Relaxed structures from a DFT study of Ni(CH2CHCH2)2 adsorbed on Ni-terminated δ-Ni2Si(100) (axes b < a < c)

They can include metastable forms and reference structures, such as a clean host or a free molecule. Learned potentials proposed many of the starting structures, and made any amorphous part.

A slab (C6H10Ni49Si24), relaxed in rev-vdW-DF2 with the first 32 atoms held:
89
Lattice="10.2355 0 0 -0.551 10.2207 0 0 0 25" pbc="T T F"
Ni 0.311 1.679 6
Ni 7.85 4.234 6
Ni 5.154 6.789 6
Ni 2.457 9.344 6
Ni 4.737 0.949 6.646
Ni 2.041 3.504 6.646
Ni 9.58 6.059 6.646
Ni 6.883 8.614 6.646
Si 9.008 0.055 6.872
Si 6.311 2.61 6.872
Si 3.615 5.165 6.872
Si 0.918 7.72 6.872
Si 2.542 1.332 7.232
Si -0.155 3.887 7.232
Si 7.384 6.443 7.232
Si 4.687 8.998 7.232
Ni 8.507 2.226 7.459
Ni 5.81 4.782 7.459
Ni 3.114 7.337 7.459
Ni 0.417 9.892 7.459
Ni 6.777 0.401 8.104
Ni 4.081 2.956 8.104
Ni 1.384 5.511 8.104
Ni 8.923 8.067 8.104
Ni 0.762 2.154 8.508
Ni 8.3 4.709 8.508
Ni 5.604 7.264 8.508
Ni 2.907 9.819 8.508
Ni 9.268 0.329 9.154
Ni 6.571 2.884 9.154
Ni 3.874 5.439 9.154
Ni 1.178 7.994 9.154
Si 4.992 1.225 9.337
Si 2.299 3.776 9.339
Si 9.843 6.329 9.341
Si 7.143 8.888 9.272
Si 8.727 2.469 9.801
Si 6.037 5.021 9.786
Si 3.339 7.574 9.787
Si 0.65 10.124 9.796
Ni 2.771 1.577 9.922
Ni 0.077 4.13 9.92
Ni 7.62 6.698 9.901
Ni 4.93 9.244 9.903
Ni 4.489 3.4 10.529
Ni 1.8 5.945 10.533
Ni 7.176 0.859 10.579
Ni 9.362 8.487 10.58
Ni 0.333 1.704 11.049
Ni 5.194 6.833 11.041
Ni 7.879 4.281 11.06
Ni 2.517 9.378 11.057
Ni 6.933 8.663 11.485
Ni 4.735 0.892 11.566
Ni 2.013 3.471 11.566
Ni 9.524 6.045 11.571
Si 8.987 0.013 12.226
Si 6.234 2.534 12.18
Si -0.178 3.869 12.248
Ni 5.773 4.755 12.231
Si 7.324 6.479 12.203
Ni 3.087 7.301 12.235
Si 0.841 7.64 12.202
Si 4.733 8.937 12.214
Ni 0.425 9.862 12.231
Si 2.541 1.311 12.255
Ni 8.474 2.213 12.251
Si 3.541 5.087 12.278
Ni 4.045 2.914 12.873
Ni 1.345 5.461 12.874
Ni 6.809 0.37 13.048
Ni 8.888 8.059 13.043
Ni 6.317 8.024 13.798
H 4.849 0.482 14.681
H -0.323 6.418 14.795
C 5.845 0.098 14.931
H 7.438 5.827 14.892
C 9.62 7.471 14.86
C 6.899 1.026 14.996
H 6.679 2.094 15.031
C 7.179 6.847 15.206
C 8.288 7.778 15.206
H 0.174 8.159 15.17
C 5.381 8.926 15.349
H 7.855 0.732 15.44
H 4.412 8.428 15.474
H 8.12 8.762 15.657
H 6.515 6.853 16.073
H 6.032 8.775 16.217

A slab (C6H10Ni49Si24), relaxed in rev-vdW-DF2 with the first 32 atoms held:
89
Lattice="10.2355 0 0 -0.551 10.2207 0 0 0 25" pbc="T T F"
Ni 0.311 1.679 6
Ni 7.85 4.234 6
Ni 5.154 6.789 6
Ni 2.457 9.344 6
Ni 4.737 0.949 6.646
Ni 2.041 3.504 6.646
Ni 9.58 6.059 6.646
Ni 6.883 8.614 6.646
Si 9.008 0.055 6.872
Si 6.311 2.61 6.872
Si 3.615 5.165 6.872
Si 0.918 7.72 6.872
Si 2.542 1.332 7.232
Si -0.155 3.887 7.232
Si 7.384 6.443 7.232
Si 4.687 8.998 7.232
Ni 8.507 2.226 7.459
Ni 5.81 4.782 7.459
Ni 3.114 7.337 7.459
Ni 0.417 9.892 7.459
Ni 6.777 0.401 8.104
Ni 4.081 2.956 8.104
Ni 1.384 5.511 8.104
Ni 8.923 8.067 8.104
Ni 0.762 2.154 8.508
Ni 8.3 4.709 8.508
Ni 5.604 7.264 8.508
Ni 2.907 9.819 8.508
Ni 9.268 0.329 9.154
Ni 6.571 2.884 9.154
Ni 3.874 5.439 9.154
Ni 1.178 7.994 9.154
Si 4.987 1.21 9.291
Si 2.283 3.788 9.321
Si 9.837 6.328 9.339
Si 7.147 8.87 9.297
Si 8.759 2.48 9.736
Si 6.041 5.032 9.786
Si 3.347 7.59 9.781
Si 0.651 10.145 9.782
Ni 2.774 1.592 9.894
Ni 0.08 4.142 9.946
Ni 7.623 6.683 9.934
Ni 4.938 9.248 9.903
Ni 1.795 5.987 10.528
Ni 9.386 8.494 10.524
Ni 7.256 0.842 10.605
Ni 4.446 3.43 10.587
Ni 2.503 9.393 11.044
Ni 0.275 1.735 11.093
Ni 7.895 4.211 11.052
Ni 5.186 6.828 11.062
Ni 4.739 0.921 11.529
Ni 6.863 8.607 11.519
Ni 2.023 3.476 11.556
Ni 9.546 6.043 11.578
Si 6.275 2.572 11.779
Si 8.991 0.015 12.008
Si 3.542 5.126 12.123
Si 2.56 1.321 12.198
Ni 3.082 7.332 12.246
Si 4.676 8.991 12.226
Ni 0.422 9.879 12.237
Si -0.192 3.877 12.274
Ni 5.785 4.778 12.277
Si 7.365 6.424 12.266
Si 0.84 7.654 12.283
Ni 8.469 2.204 12.554
Ni 1.348 5.48 12.863
Ni 8.874 8.064 12.856
Ni 6.77 0.297 13.042
Ni 4.071 2.901 13.032
Ni 6.584 3.056 13.879
H 9.12 1.613 14.619
C 8.054 1.87 14.736
H 7.921 9.291 14.656
H 2.057 2.309 14.803
C 3.149 2.302 14.792
C 6.88 9.622 14.778
H 3.262 4.451 14.935
C 7.161 0.758 15.041
C 3.84 3.521 14.952
H 3.618 1.363 15.101
H 6.195 8.861 15.155
C 5.256 3.6 15.268
H 7.969 2.759 15.4
H 5.591 4.61 15.544
H 6.23 0.982 15.57
H 5.582 2.836 15.993

A slab (C6H10Ni49Si24), relaxed in rev-vdW-DF2 with the first 32 atoms held:
89
Lattice="10.2355 0 0 -0.551 10.2207 0 0 0 25" pbc="T T F"
Ni 0.311 1.679 6
Ni 7.85 4.234 6
Ni 5.154 6.789 6
Ni 2.457 9.344 6
Ni 4.737 0.949 6.646
Ni 2.041 3.504 6.646
Ni 9.58 6.059 6.646
Ni 6.883 8.614 6.646
Si 9.008 0.055 6.872
Si 6.311 2.61 6.872
Si 3.615 5.165 6.872
Si 0.918 7.72 6.872
Si 2.542 1.332 7.232
Si -0.155 3.887 7.232
Si 7.384 6.443 7.232
Si 4.687 8.998 7.232
Ni 8.507 2.226 7.459
Ni 5.81 4.782 7.459
Ni 3.114 7.337 7.459
Ni 0.417 9.892 7.459
Ni 6.777 0.401 8.104
Ni 4.081 2.956 8.104
Ni 1.384 5.511 8.104
Ni 8.923 8.067 8.104
Ni 0.762 2.154 8.508
Ni 8.3 4.709 8.508
Ni 5.604 7.264 8.508
Ni 2.907 9.819 8.508
Ni 9.268 0.329 9.154
Ni 6.571 2.884 9.154
Ni 3.874 5.439 9.154
Ni 1.178 7.994 9.154
Si 5.003 1.211 9.317
Si 2.288 3.765 9.294
Si 9.83 6.34 9.33
Si 7.143 8.886 9.358
Si 6.057 5.045 9.716
Si 3.365 7.596 9.732
Si 8.736 2.487 9.801
Si 0.657 10.141 9.789
Ni 2.794 1.589 9.919
Ni 0.085 4.152 9.919
Ni 7.621 6.69 9.95
Ni 4.925 9.239 9.936
Ni 7.217 0.825 10.518
Ni 9.315 8.531 10.521
Ni 4.587 3.404 10.609
Ni 1.812 6.056 10.617
Ni 0.355 1.739 11.046
Ni 5.162 6.773 11.045
Ni 7.735 4.28 11.11
Ni 2.493 9.284 11.076
Ni 4.696 0.924 11.54
Ni 2.036 3.492 11.522
Ni 9.563 5.997 11.56
Ni 6.847 8.572 11.597
Si 3.602 5.149 11.784
Si 6.247 2.566 12.113
Si 0.873 7.657 12.111
Si 2.508 1.284 12.232
Ni 8.48 2.188 12.222
Si -0.177 3.851 12.246
Ni 0.367 9.865 12.198
Si 7.36 6.412 12.27
Si 4.661 8.983 12.251
Si 8.37 10.187 12.324
Ni 3.149 7.317 12.619
Ni 5.727 4.802 12.655
Ni 6.72 0.389 12.857
Ni 8.912 8.001 12.868
Ni 3.995 2.845 12.992
Ni 1.368 5.434 12.981
Ni 3.606 5.13 14.017
H 6.36 4.328 14.429
H 2.118 8.415 14.517
H 0.917 6.047 14.61
C 3.041 7.824 14.609
H 5.307 1.951 14.859
C 4.36 2.506 14.932
C 5.451 4.792 14.893
C 1.881 5.614 15.04
H 3.875 8.442 14.962
C 2.911 6.563 15.317
H 3.578 1.916 15.422
C 4.471 3.878 15.393
H 5.695 5.691 15.464
H 1.665 4.83 15.771
H 3.546 6.406 16.197
H 3.894 4.165 16.281

A slab (C6H10Ni49Si24), relaxed in rev-vdW-DF2 with the first 32 atoms held:
89
Lattice="10.2355 0 0 -0.551 10.2207 0 0 0 25" pbc="T T F"
Ni 0.311 1.679 6
Ni 7.85 4.234 6
Ni 5.154 6.789 6
Ni 2.457 9.344 6
Ni 4.737 0.949 6.646
Ni 2.041 3.504 6.646
Ni 9.58 6.059 6.646
Ni 6.883 8.614 6.646
Si 9.008 0.055 6.872
Si 6.311 2.61 6.872
Si 3.615 5.165 6.872
Si 0.918 7.72 6.872
Si 2.542 1.332 7.232
Si -0.155 3.887 7.232
Si 7.384 6.443 7.232
Si 4.687 8.998 7.232
Ni 8.507 2.226 7.459
Ni 5.81 4.782 7.459
Ni 3.114 7.337 7.459
Ni 0.417 9.892 7.459
Ni 6.777 0.401 8.104
Ni 4.081 2.956 8.104
Ni 1.384 5.511 8.104
Ni 8.923 8.067 8.104
Ni 0.762 2.154 8.508
Ni 8.3 4.709 8.508
Ni 5.604 7.264 8.508
Ni 2.907 9.819 8.508
Ni 9.268 0.329 9.154
Ni 6.571 2.884 9.154
Ni 3.874 5.439 9.154
Ni 1.178 7.994 9.154
Si 4.994 1.218 9.335
Si 2.307 3.762 9.312
Si 9.829 6.325 9.299
Si 7.127 8.894 9.314
Si 3.364 7.592 9.727
Si 8.742 2.485 9.774
Si 6.043 5.037 9.789
Si 0.651 10.141 9.784
Ni 2.784 1.57 9.938
Ni 0.101 4.149 9.903
Ni 7.614 6.7 9.907
Ni 4.922 9.25 9.94
Ni 7.19 0.877 10.524
Ni 4.542 3.383 10.521
Ni 1.871 5.97 10.618
Ni 9.303 8.525 10.589
Ni 0.348 1.737 11.039
Ni 7.906 4.287 11.044
Ni 5.084 6.838 11.114
Ni 2.5 9.3 11.055
Ni 2.027 3.487 11.535
Ni 9.582 6.049 11.539
Ni 6.857 8.572 11.54
Ni 4.71 0.924 11.571
Si 0.875 7.685 11.863
Si 8.933 0.021 12.048
Si 3.59 5.109 12.056
Ni 8.482 2.224 12.24
Si -0.163 3.886 12.221
Ni 5.817 4.762 12.235
Si 7.401 6.426 12.221
Ni 0.39 9.92 12.244
Si 2.542 1.318 12.28
Si 6.243 2.538 12.276
Si 4.638 8.978 12.262
Ni 3.064 7.303 12.613
Ni 6.746 0.357 12.853
Ni 4.05 2.943 12.856
Ni 1.35 5.439 13.016
Ni 8.867 8.052 13.042
Ni 1.282 8.422 13.899
C 2.708 7.003 14.657
H 7.413 9.475 14.722
C 2.359 5.589 14.82
C 7.823 8.459 14.778
H 0.153 0.092 14.871
H 3.205 4.893 14.865
H 3.757 7.228 14.897
C 1.067 5.065 14.996
H 7.097 7.678 15.014
C 9.168 8.281 15.146
C -0.043 9.302 15.107
H 0.961 4.01 15.256
H 0.231 5.708 15.279
H 2.06 7.659 15.323
H 9.438 7.317 15.589
H 0.665 9.306 15.954

A slab (C6H10Ni49Si24), relaxed in rev-vdW-DF2 with the first 32 atoms held:
89
Lattice="10.2355 0 0 -0.551 10.2207 0 0 0 25" pbc="T T F"
Ni 0.311 1.679 6
Ni 7.85 4.234 6
Ni 5.154 6.789 6
Ni 2.457 9.344 6
Ni 4.737 0.949 6.646
Ni 2.041 3.504 6.646
Ni 9.58 6.059 6.646
Ni 6.883 8.614 6.646
Si 9.008 0.055 6.872
Si 6.311 2.61 6.872
Si 3.615 5.165 6.872
Si 0.918 7.72 6.872
Si 2.542 1.332 7.232
Si -0.155 3.887 7.232
Si 7.384 6.443 7.232
Si 4.687 8.998 7.232
Ni 8.507 2.226 7.459
Ni 5.81 4.782 7.459
Ni 3.114 7.337 7.459
Ni 0.417 9.892 7.459
Ni 6.777 0.401 8.104
Ni 4.081 2.956 8.104
Ni 1.384 5.511 8.104
Ni 8.923 8.067 8.104
Ni 0.762 2.154 8.508
Ni 8.3 4.709 8.508
Ni 5.604 7.264 8.508
Ni 2.907 9.819 8.508
Ni 9.268 0.329 9.154
Ni 6.571 2.884 9.154
Ni 3.874 5.439 9.154
Ni 1.178 7.994 9.154
Si 5.006 1.206 9.32
Si 2.286 3.761 9.311
Si 9.818 6.331 9.256
Si 7.139 8.887 9.363
Si 8.736 2.469 9.794
Si 6.052 5.021 9.772
Si 3.347 7.595 9.767
Si 0.647 10.143 9.786
Ni 2.794 1.581 9.903
Ni 0.073 4.137 9.893
Ni 7.617 6.691 9.933
Ni 4.93 9.247 9.946
Ni 7.22 0.835 10.533
Ni 9.31 8.54 10.547
Ni 4.547 3.354 10.608
Ni 1.753 5.972 10.561
Ni 0.381 1.757 11.027
Ni 5.21 6.846 11.01
Ni 7.837 4.261 11.096
Ni 2.512 9.379 11.064
Ni 9.563 6.048 11.462
Ni 4.737 0.947 11.554
Ni 2.028 3.516 11.562
Ni 6.907 8.573 11.616
Si 3.616 5.161 11.689
Si 0.908 7.729 11.98
Si 6.303 2.58 12.139
Si 2.536 1.339 12.207
Ni 8.528 2.168 12.24
Si -0.17 3.902 12.205
Ni 0.392 9.913 12.224
Si 7.388 6.414 12.264
Ni 3.123 7.3 12.309
Si 4.694 8.973 12.273
Ni 5.757 4.799 12.374
Si 8.395 10.15 12.366
Ni 6.751 0.382 12.877
Ni 1.247 5.621 13.008
Ni 9.035 7.941 12.967
Ni 4.066 2.847 13.057
Ni 3.571 5.277 13.842
C 4.486 1.862 14.806
C 0.134 6.106 14.782
C 9.769 7.428 14.776
H 3.92 0.937 14.929
H 5.572 1.76 14.901
H 9.668 5.268 14.86
C 1.518 5.82 15.017
H 0.213 8.237 15.074
C 3.881 3.09 15.158
H 5.675 4.3 15.213
C 4.581 4.345 15.253
H 8.804 7.471 15.303
H 2.825 3.064 15.444
H 2.125 6.657 15.386
H 1.706 4.857 15.504
H 4.205 5.079 15.989

A slab (C6H10Ni49Si24), relaxed in rev-vdW-DF2 with the first 32 atoms held:
89
Lattice="10.2355 0 0 -0.551 10.2207 0 0 0 25" pbc="T T F"
Ni 0.311 1.679 6
Ni 7.85 4.234 6
Ni 5.154 6.789 6
Ni 2.457 9.344 6
Ni 4.737 0.949 6.646
Ni 2.041 3.504 6.646
Ni 9.58 6.059 6.646
Ni 6.883 8.614 6.646
Si 9.008 0.055 6.872
Si 6.311 2.61 6.872
Si 3.615 5.165 6.872
Si 0.918 7.72 6.872
Si 2.542 1.332 7.232
Si -0.155 3.887 7.232
Si 7.384 6.443 7.232
Si 4.687 8.998 7.232
Ni 8.507 2.226 7.459
Ni 5.81 4.782 7.459
Ni 3.114 7.337 7.459
Ni 0.417 9.892 7.459
Ni 6.777 0.401 8.104
Ni 4.081 2.956 8.104
Ni 1.384 5.511 8.104
Ni 8.923 8.067 8.104
Ni 0.762 2.154 8.508
Ni 8.3 4.709 8.508
Ni 5.604 7.264 8.508
Ni 2.907 9.819 8.508
Ni 9.268 0.329 9.154
Ni 6.571 2.884 9.154
Ni 3.874 5.439 9.154
Ni 1.178 7.994 9.154
Si 4.984 1.215 9.224
Si 2.29 3.779 9.345
Si 9.835 6.324 9.329
Si 7.146 8.883 9.352
Si 0.668 10.152 9.703
Si 8.763 2.455 9.796
Si 6.041 5.041 9.786
Si 3.351 7.59 9.782
Ni 2.766 1.589 9.909
Ni 7.631 6.709 9.929
Ni 4.93 9.248 9.912
Ni 0.078 4.125 9.952
Ni 1.828 5.929 10.51
Ni 7.216 0.807 10.571
Ni 4.451 3.449 10.569
Ni 9.386 8.599 10.591
Ni 7.883 4.273 11.038
Ni 5.221 6.868 11.042
Ni 2.392 9.389 11.086
Ni 0.364 1.508 11.165
Ni 4.719 0.967 11.405
Ni 2.011 3.446 11.597
Ni 9.529 6.042 11.561
Ni 6.884 8.65 11.62
Si 6.285 2.608 11.886
Si 0.861 7.646 11.986
Si 2.533 1.333 12.23
Ni 8.482 2.195 12.228
Ni 5.785 4.812 12.241
Si 3.522 5.065 12.234
Ni 3.091 7.291 12.204
Si 4.669 8.956 12.22
Si 8.443 10.22 12.216
Si -0.181 3.854 12.285
Si 7.387 6.486 12.271
Ni 1.32 5.491 12.843
Ni 0.539 9.784 12.811
Ni 6.57 0.472 12.961
Ni 4.196 2.901 13.007
Ni 8.964 8.074 12.983
Ni 3.887 0.023 13.569
H 6.411 1.121 14.603
H 6.216 3.589 14.643
H 1.482 7.783 14.627
C -0.158 9.157 14.632
C 5.297 0.909 14.782
C 5.134 3.469 14.755
H 9.389 8.283 14.814
C 1.225 8.836 14.804
C 4.59 2.188 14.969
H 9.691 10.076 15.088
H 4.608 4.33 15.172
C 2.288 9.65 15.269
H 3.635 2.136 15.499
H 5.261 0.231 15.643
H 2.558 0.379 15.741
H 3.081 9.098 15.786
